Relaxed structures from a DFT study of Ir(C2H4)2Cp adsorbed on Si-terminated IrSi(011) (axes b < a < c)

They can include metastable forms and reference structures, such as a clean host or a free molecule. Learned potentials proposed many of the starting structures, and made any amorphous part.

A slab (C9H13Ir49Si48), relaxed in rev-vdW-DF2 with the first 48 atoms held:
119
Lattice="13.176 0 0 -5.5698 11.9409 0 0 0 27.5" pbc="T T F"
Si 6.923 2.416 6
Si -0.296 2.818 6
Si 2.237 5.401 6
Si 8.194 5.803 6
Si -2.449 8.386 6
Si 3.507 8.788 6
Si 6.04 11.371 6
Si -1.179 11.774 6
Ir 0.398 0.6 6.788
Ir 4.62 2.107 6.788
Ir 8.888 3.585 6.788
Ir -0.066 5.092 6.788
Ir 4.201 6.571 6.788
Ir 8.423 8.078 6.788
Ir -0.485 9.556 6.788
Ir 3.737 11.063 6.788
Ir 6.696 0.194 7.05
Ir 10.963 1.672 7.05
Ir 2.009 3.179 7.05
Ir 6.277 4.657 7.05
Ir -2.677 6.164 7.05
Ir 1.59 7.643 7.05
Ir 5.812 9.15 7.05
Ir -3.096 10.628 7.05
Si 2.703 0.961 7.837
Si 8.66 1.364 7.837
Si 11.193 3.947 7.837
Si 3.973 4.349 7.837
Si 6.506 6.932 7.837
Si -0.713 7.334 7.837
Si 1.82 9.917 7.837
Si 7.777 10.319 7.837
Si 12.434 0.724 8.916
Si 5.215 1.126 8.916
Si 7.747 3.709 8.916
Si 0.528 4.111 8.916
Si 3.061 6.694 8.916
Si 9.018 7.096 8.916
Si -1.625 9.68 8.916
Si 4.331 10.082 8.916
Ir 10.131 0.415 9.704
Ir 1.222 1.894 9.704
Ir 5.444 3.401 9.704
Ir 9.712 4.879 9.704
Ir 0.758 6.386 9.704
Ir 5.025 7.864 9.704
Ir -3.929 9.371 9.704
Ir 0.339 10.849 9.704
Ir 7.523 1.505 9.917
Ir -1.374 2.98 9.913
Ir 2.834 4.488 9.914
Ir 7.118 5.964 9.899
Ir -1.849 7.474 9.916
Ir 2.429 8.949 9.913
Ir 6.64 10.458 9.913
Ir -2.257 11.937 9.913
Si 3.512 2.283 10.748
Si 9.511 2.651 10.732
Si 4.823 5.634 10.72
Si 7.314 8.242 10.745
Si 0.135 8.623 10.743
Si 2.625 11.232 10.748
Si -4.553 11.608 10.734
Si -1.175 5.259 10.751
Si 0.117 2.161 11.881
Si 6.113 2.511 11.906
Si 8.601 5.132 11.875
Si 1.456 5.474 11.883
Si 3.913 8.108 11.884
Si -3.229 8.467 11.881
Si -0.765 11.103 11.88
Si 5.255 11.454 11.879
Ir 6.287 4.839 12.53
Ir 6.851 0.292 12.613
Ir 10.986 1.854 12.588
Ir 2.189 3.269 12.609
Ir -2.524 6.258 12.607
Ir 1.611 7.816 12.586
Ir 5.963 9.24 12.597
Ir -3.076 10.807 12.584
Ir 4.214 1.355 12.789
Ir 8.374 2.881 12.783
Ir -0.482 4.336 12.818
Ir 3.693 5.835 12.776
Ir 8.007 7.32 12.808
Ir -0.993 8.858 12.805
Ir 3.319 10.302 12.805
Ir 7.488 11.839 12.79
Si 9.108 0.646 13.412
Si 1.858 1.059 13.365
Si 10.35 4.041 13.412
Si -0.267 6.62 13.418
Si 5.662 7.017 13.391
Si 8.219 9.604 13.407
Si 0.986 10.014 13.418
Si 4.436 3.611 13.685
H 6.734 4.76 15.137
H 3.156 5.454 15.051
H 4.119 0.689 15.206
H 7.067 2.963 15.228
C 6.654 3.845 15.729
H 1.981 2.18 15.996
C 4.015 1.232 16.147
C 3.261 5.11 16.089
Ir 4.632 3.42 16.417
H 5.142 6.127 16.363
C 2.895 2.018 16.566
H 2.309 4.868 16.57
C 4.376 5.513 16.851
H 5.989 0.865 17.117
C 6.628 3.917 17.142
C 5.005 1.328 17.162
H 6.681 4.881 17.647
H 7.013 3.08 17.73
C 3.151 2.484 17.911
H 4.292 5.658 17.931
C 4.447 2.061 18.28
H 2.478 3.09 18.513
H 4.952 2.282 19.216

A slab (C9H13Ir49Si48), relaxed in rev-vdW-DF2 with the first 48 atoms held:
119
Lattice="13.176 0 0 -5.5698 11.9409 0 0 0 27.5" pbc="T T F"
Si 6.923 2.416 6
Si -0.296 2.818 6
Si 2.237 5.401 6
Si 8.194 5.803 6
Si -2.449 8.386 6
Si 3.507 8.788 6
Si 6.04 11.371 6
Si -1.179 11.774 6
Ir 0.398 0.6 6.788
Ir 4.62 2.107 6.788
Ir 8.888 3.585 6.788
Ir -0.066 5.092 6.788
Ir 4.201 6.571 6.788
Ir 8.423 8.078 6.788
Ir -0.485 9.556 6.788
Ir 3.737 11.063 6.788
Ir 6.696 0.194 7.05
Ir 10.963 1.672 7.05
Ir 2.009 3.179 7.05
Ir 6.277 4.657 7.05
Ir -2.677 6.164 7.05
Ir 1.59 7.643 7.05
Ir 5.812 9.15 7.05
Ir -3.096 10.628 7.05
Si 2.703 0.961 7.837
Si 8.66 1.364 7.837
Si 11.193 3.947 7.837
Si 3.973 4.349 7.837
Si 6.506 6.932 7.837
Si -0.713 7.334 7.837
Si 1.82 9.917 7.837
Si 7.777 10.319 7.837
Si 12.434 0.724 8.916
Si 5.215 1.126 8.916
Si 7.747 3.709 8.916
Si 0.528 4.111 8.916
Si 3.061 6.694 8.916
Si 9.018 7.096 8.916
Si -1.625 9.68 8.916
Si 4.331 10.082 8.916
Ir 10.131 0.415 9.704
Ir 1.222 1.894 9.704
Ir 5.444 3.401 9.704
Ir 9.712 4.879 9.704
Ir 0.758 6.386 9.704
Ir 5.025 7.864 9.704
Ir -3.929 9.371 9.704
Ir 0.339 10.849 9.704
Ir 7.525 1.507 9.908
Ir -1.377 2.976 9.913
Ir 2.84 4.492 9.913
Ir 7.114 5.961 9.914
Ir -1.847 7.478 9.914
Ir 2.426 8.943 9.906
Ir 6.641 10.461 9.911
Ir -2.256 11.934 9.918
Si 3.512 2.278 10.73
Si 9.507 2.65 10.745
Si -1.173 5.257 10.738
Si 4.822 5.636 10.747
Si 7.317 8.243 10.743
Si 0.134 8.631 10.749
Si 2.621 11.23 10.728
Si -4.552 11.607 10.739
Si 0.108 2.145 11.879
Si 6.149 2.493 11.878
Si 8.598 5.13 11.881
Si 1.464 5.489 11.882
Si 3.911 8.107 11.876
Si -3.229 8.47 11.882
Si -0.74 11.071 11.904
Si 5.256 11.455 11.88
Ir 6.852 0.272 12.575
Ir 10.982 1.848 12.599
Ir 2.167 3.272 12.585
Ir 6.296 4.832 12.603
Ir -2.525 6.255 12.587
Ir 1.6 7.836 12.573
Ir 5.965 9.241 12.584
Ir -3.072 10.803 12.593
Ir 4.204 1.338 12.78
Ir 8.379 2.887 12.808
Ir -0.482 4.331 12.8
Ir 3.693 5.87 12.812
Ir 8.005 7.319 12.805
Ir -0.994 8.863 12.807
Ir 3.301 10.289 12.768
Ir 7.494 11.838 12.8
Si 9.093 0.639 13.391
Si 1.863 1.061 13.397
Si 4.415 3.622 13.41
Si 10.356 4.045 13.412
Si -0.274 6.617 13.372
Si 5.671 7.031 13.415
Si 8.221 9.602 13.413
Si 0.989 9.994 13.666
H -1.235 11.39 14.815
H 3.374 10.034 15.056
H 6.477 1.035 15.347
H 1.077 7.585 15.556
C -0.735 11.502 15.777
H 3.05 8.478 15.972
C 2.96 9.568 15.964
C 5.959 0.405 16.069
H -0.636 7.991 16.073
C 0.434 8.104 16.271
Ir 0.938 10.177 16.486
C -1.126 10.85 16.991
H -1.951 10.148 17.094
H 3.328 11.351 17.121
C 2.981 10.315 17.164
C 6.217 0.307 17.475
C 0.904 8.348 17.591
H 1.898 7.994 17.88
H 7.013 0.819 18.008
C -0.282 11.335 18.048
H 3.112 9.829 18.133
H 0.196 8.412 18.422
H -0.318 11.03 19.09

A slab (C9H13Ir49Si48), relaxed in rev-vdW-DF2 with the first 48 atoms held:
119
Lattice="13.176 0 0 -5.5698 11.9409 0 0 0 27.5" pbc="T T F"
Si 6.923 2.416 6
Si -0.296 2.818 6
Si 2.237 5.401 6
Si 8.194 5.803 6
Si -2.449 8.386 6
Si 3.507 8.788 6
Si 6.04 11.371 6
Si -1.179 11.774 6
Ir 0.398 0.6 6.788
Ir 4.62 2.107 6.788
Ir 8.888 3.585 6.788
Ir -0.066 5.092 6.788
Ir 4.201 6.571 6.788
Ir 8.423 8.078 6.788
Ir -0.485 9.556 6.788
Ir 3.737 11.063 6.788
Ir 6.696 0.194 7.05
Ir 10.963 1.672 7.05
Ir 2.009 3.179 7.05
Ir 6.277 4.657 7.05
Ir -2.677 6.164 7.05
Ir 1.59 7.643 7.05
Ir 5.812 9.15 7.05
Ir -3.096 10.628 7.05
Si 2.703 0.961 7.837
Si 8.66 1.364 7.837
Si 11.193 3.947 7.837
Si 3.973 4.349 7.837
Si 6.506 6.932 7.837
Si -0.713 7.334 7.837
Si 1.82 9.917 7.837
Si 7.777 10.319 7.837
Si 12.434 0.724 8.916
Si 5.215 1.126 8.916
Si 7.747 3.709 8.916
Si 0.528 4.111 8.916
Si 3.061 6.694 8.916
Si 9.018 7.096 8.916
Si -1.625 9.68 8.916
Si 4.331 10.082 8.916
Ir 10.131 0.415 9.704
Ir 1.222 1.894 9.704
Ir 5.444 3.401 9.704
Ir 9.712 4.879 9.704
Ir 0.758 6.386 9.704
Ir 5.025 7.864 9.704
Ir -3.929 9.371 9.704
Ir 0.339 10.849 9.704
Ir 7.522 1.501 9.911
Ir -1.374 2.973 9.908
Ir 2.838 4.49 9.914
Ir 7.116 5.964 9.915
Ir -1.849 7.477 9.901
Ir 2.428 8.949 9.914
Ir 6.642 10.46 9.914
Ir -2.258 11.934 9.915
Si 3.513 2.274 10.746
Si 9.508 2.658 10.73
Si -1.178 5.256 10.725
Si 4.823 5.636 10.743
Si 7.316 8.245 10.738
Si 0.134 8.622 10.741
Si 2.628 11.23 10.746
Si -4.549 11.606 10.744
Si 0.106 2.139 11.878
Si 6.144 2.501 11.88
Si 8.625 5.107 11.906
Si 1.451 5.479 11.884
Si 3.915 8.114 11.881
Si -3.231 8.467 11.875
Si -0.767 11.105 11.883
Si 5.266 11.456 11.88
Ir -2.521 6.249 12.54
Ir 6.857 0.29 12.607
Ir 10.966 1.861 12.562
Ir 2.157 3.271 12.595
Ir 6.3 4.836 12.6
Ir 1.609 7.815 12.594
Ir 5.971 9.243 12.593
Ir -3.073 10.804 12.599
Ir 4.204 1.351 12.809
Ir 8.389 2.891 12.777
Ir -0.517 4.315 12.781
Ir 3.69 5.869 12.802
Ir 8.004 7.31 12.795
Ir -0.994 8.858 12.802
Ir 3.325 10.3 12.803
Ir 7.497 11.84 12.807
Si 9.118 0.64 13.403
Si 1.868 1.059 13.416
Si 4.415 3.634 13.414
Si -0.282 6.604 13.383
Si 5.668 7.031 13.412
Si 8.223 9.593 13.413
Si 0.986 10.012 13.41
Si 10.334 4.048 13.68
H -3.011 6.545 14.929
H 7.592 2.74 15.04
H -0.584 3.559 15.293
H 11.603 2.021 15.365
C -1.33 2.974 15.844
H 7.311 5.268 15.895
C 7.95 3.131 15.995
H -0.938 5.698 16.036
C 10.157 6.278 15.993
Ir 10.017 4.105 16.321
C 7.804 4.473 16.452
C -1.856 5.805 16.626
H 9.376 6.767 16.583
H 8.961 1.361 16.913
C 8.674 2.409 16.983
C -1.444 3.128 17.245
H -1.701 5.98 17.694
H 11.383 2.281 17.84
H -0.795 3.82 17.783
C 8.308 4.537 17.812
C 8.832 3.272 18.139
H 8.313 5.418 18.45
H 9.312 3.004 19.076

A slab (C9H13Ir49Si48), relaxed in rev-vdW-DF2 with the first 48 atoms held:
119
Lattice="13.176 0 0 -5.5698 11.9409 0 0 0 27.5" pbc="T T F"
Si 6.923 2.416 6
Si -0.296 2.818 6
Si 2.237 5.401 6
Si 8.194 5.803 6
Si -2.449 8.386 6
Si 3.507 8.788 6
Si 6.04 11.371 6
Si -1.179 11.774 6
Ir 0.398 0.6 6.788
Ir 4.62 2.107 6.788
Ir 8.888 3.585 6.788
Ir -0.066 5.092 6.788
Ir 4.201 6.571 6.788
Ir 8.423 8.078 6.788
Ir -0.485 9.556 6.788
Ir 3.737 11.063 6.788
Ir 6.696 0.194 7.05
Ir 10.963 1.672 7.05
Ir 2.009 3.179 7.05
Ir 6.277 4.657 7.05
Ir -2.677 6.164 7.05
Ir 1.59 7.643 7.05
Ir 5.812 9.15 7.05
Ir -3.096 10.628 7.05
Si 2.703 0.961 7.837
Si 8.66 1.364 7.837
Si 11.193 3.947 7.837
Si 3.973 4.349 7.837
Si 6.506 6.932 7.837
Si -0.713 7.334 7.837
Si 1.82 9.917 7.837
Si 7.777 10.319 7.837
Si 12.434 0.724 8.916
Si 5.215 1.126 8.916
Si 7.747 3.709 8.916
Si 0.528 4.111 8.916
Si 3.061 6.694 8.916
Si 9.018 7.096 8.916
Si -1.625 9.68 8.916
Si 4.331 10.082 8.916
Ir 10.131 0.415 9.704
Ir 1.222 1.894 9.704
Ir 5.444 3.401 9.704
Ir 9.712 4.879 9.704
Ir 0.758 6.386 9.704
Ir 5.025 7.864 9.704
Ir -3.929 9.371 9.704
Ir 0.339 10.849 9.704
Ir 7.526 1.506 9.914
Ir -1.375 2.977 9.913
Ir 2.837 4.489 9.911
Ir 7.113 5.957 9.909
Ir -1.848 7.476 9.914
Ir 2.429 8.947 9.915
Ir 6.641 10.463 9.902
Ir -2.26 11.933 9.915
Si 3.514 2.274 10.742
Si 9.51 2.651 10.743
Si -1.173 5.259 10.744
Si 4.82 5.645 10.741
Si 7.311 8.244 10.722
Si 0.137 8.621 10.745
Si 2.628 11.231 10.735
Si -4.553 11.606 10.746
Si 0.112 2.148 11.881
Si 6.146 2.503 11.882
Si 8.597 5.125 11.877
Si 1.458 5.491 11.88
Si 3.942 8.092 11.906
Si -3.233 8.472 11.883
Si -0.773 11.101 11.882
Si 5.263 11.452 11.875
Ir 5.974 9.233 12.547
Ir 6.853 0.288 12.591
Ir 10.984 1.85 12.598
Ir 2.168 3.276 12.591
Ir 6.285 4.846 12.579
Ir -2.529 6.258 12.594
Ir 1.616 7.824 12.603
Ir -3.077 10.804 12.603
Ir 4.205 1.347 12.803
Ir 8.379 2.885 12.807
Ir -0.482 4.338 12.806
Ir 3.7 5.88 12.789
Ir 7.981 7.306 12.775
Ir -0.995 8.856 12.806
Ir 3.319 10.297 12.785
Ir 7.496 11.846 12.809
Si 9.105 0.638 13.41
Si 1.869 1.062 13.411
Si 4.42 3.631 13.403
Si 10.359 4.044 13.413
Si -0.269 6.62 13.415
Si 8.209 9.594 13.399
Si 0.984 10.018 13.412
Si 5.673 7.017 13.664
H 5.401 9.437 14.985
H 8.492 6.828 15.181
H 6.951 4.613 15.298
H 3.168 6.711 15.289
H 3.791 8.921 15.694
C 4.875 8.988 15.834
H 3.818 5.137 15.969
C 7.904 6.503 16.044
C 7.092 5.324 16.114
C 3.737 6.221 16.087
Ir 5.683 7.064 16.465
C 5.44 9.105 17.125
H 6.413 9.595 17.218
C 7.826 7.163 17.301
C 6.539 5.247 17.434
C 3.777 6.804 17.384
H 3.242 7.741 17.561
H 8.322 8.096 17.554
H 5.889 4.457 17.804
H 4.817 9.162 18.02
C 6.997 6.384 18.177
H 3.869 6.17 18.271
H 6.752 6.621 19.209

A slab (C9H13Ir49Si48), relaxed in rev-vdW-DF2 with the first 48 atoms held:
119
Lattice="13.176 0 0 -5.5698 11.9409 0 0 0 27.5" pbc="T T F"
Si 6.923 2.416 6
Si -0.296 2.818 6
Si 2.237 5.401 6
Si 8.194 5.803 6
Si -2.449 8.386 6
Si 3.507 8.788 6
Si 6.04 11.371 6
Si -1.179 11.774 6
Ir 0.398 0.6 6.788
Ir 4.62 2.107 6.788
Ir 8.888 3.585 6.788
Ir -0.066 5.092 6.788
Ir 4.201 6.571 6.788
Ir 8.423 8.078 6.788
Ir -0.485 9.556 6.788
Ir 3.737 11.063 6.788
Ir 6.696 0.194 7.05
Ir 10.963 1.672 7.05
Ir 2.009 3.179 7.05
Ir 6.277 4.657 7.05
Ir -2.677 6.164 7.05
Ir 1.59 7.643 7.05
Ir 5.812 9.15 7.05
Ir -3.096 10.628 7.05
Si 2.703 0.961 7.837
Si 8.66 1.364 7.837
Si 11.193 3.947 7.837
Si 3.973 4.349 7.837
Si 6.506 6.932 7.837
Si -0.713 7.334 7.837
Si 1.82 9.917 7.837
Si 7.777 10.319 7.837
Si 12.434 0.724 8.916
Si 5.215 1.126 8.916
Si 7.747 3.709 8.916
Si 0.528 4.111 8.916
Si 3.061 6.694 8.916
Si 9.018 7.096 8.916
Si -1.625 9.68 8.916
Si 4.331 10.082 8.916
Ir 10.131 0.415 9.704
Ir 1.222 1.894 9.704
Ir 5.444 3.401 9.704
Ir 9.712 4.879 9.704
Ir 0.758 6.386 9.704
Ir 5.025 7.864 9.704
Ir -3.929 9.371 9.704
Ir 0.339 10.849 9.704
Ir -1.367 2.964 9.89
Ir 2.832 4.483 9.905
Ir 7.115 5.952 9.896
Ir -1.853 7.475 9.891
Ir 2.42 8.944 9.912
Ir 6.637 10.454 9.91
Ir -2.26 11.926 9.911
Ir 7.555 1.544 9.992
Si 3.502 2.263 10.729
Si 9.551 2.675 10.71
Si -1.175 5.253 10.692
Si 4.802 5.646 10.714
Si 7.313 8.232 10.718
Si 0.128 8.613 10.738
Si 2.622 11.219 10.747
Si -4.554 11.598 10.725
Si 0.069 2.081 11.864
Si 6.071 2.418 11.872
Si 8.601 5.01 11.933
Si 1.423 5.447 11.878
Si 3.877 8.079 11.88
Si -3.258 8.417 11.867
Si -0.801 11.05 11.886
Si 5.225 11.402 11.878
Ir 10.912 1.824 12.5
Ir 6.233 4.796 12.496
Ir -2.556 6.185 12.479
Ir 6.803 0.204 12.602
Ir 2.123 3.225 12.557
Ir 1.57 7.776 12.587
Ir 5.95 9.192 12.566
Ir -3.111 10.756 12.575
Ir -0.538 4.268 12.714
Ir 4.154 1.3 12.796
Ir 8.24 2.784 12.808
Ir 3.654 5.831 12.783
Ir 7.981 7.246 12.757
Ir -1.034 8.799 12.786
Ir 3.296 10.257 12.799
Ir 7.458 11.789 12.774
Si 9.084 0.596 13.415
Si 1.822 1.009 13.401
Si 4.36 3.594 13.399
Si -0.336 6.546 13.384
Si 5.645 6.979 13.381
Si 8.195 9.534 13.401
Si 0.942 9.954 13.423
Si 10.393 3.94 13.714
C 7.778 3.191 14.877
H 6.846 2.604 14.987
H 7.51 4.253 14.986
H 0.286 3.427 15.138
H 9.776 6.374 15.075
H 11.872 1.271 15.569
H 9.12 1.716 15.706
C 8.806 2.767 15.891
C -0.36 3.272 16.002
C 10.156 5.99 16.026
Ir 10.602 3.874 16.069
C 11.964 2.133 16.228
H -2.164 6.555 16.409
H 8.227 5.197 16.64
H 8.335 2.783 16.894
C 9.275 5.326 16.92
C -0.49 4.146 17.116
H 0.008 5.107 17.229
C 11.362 2.298 17.527
H 10.674 1.603 18.002
H 9.442 5.388 17.999
C -1.369 3.533 18.068
H -1.673 3.959 19.022
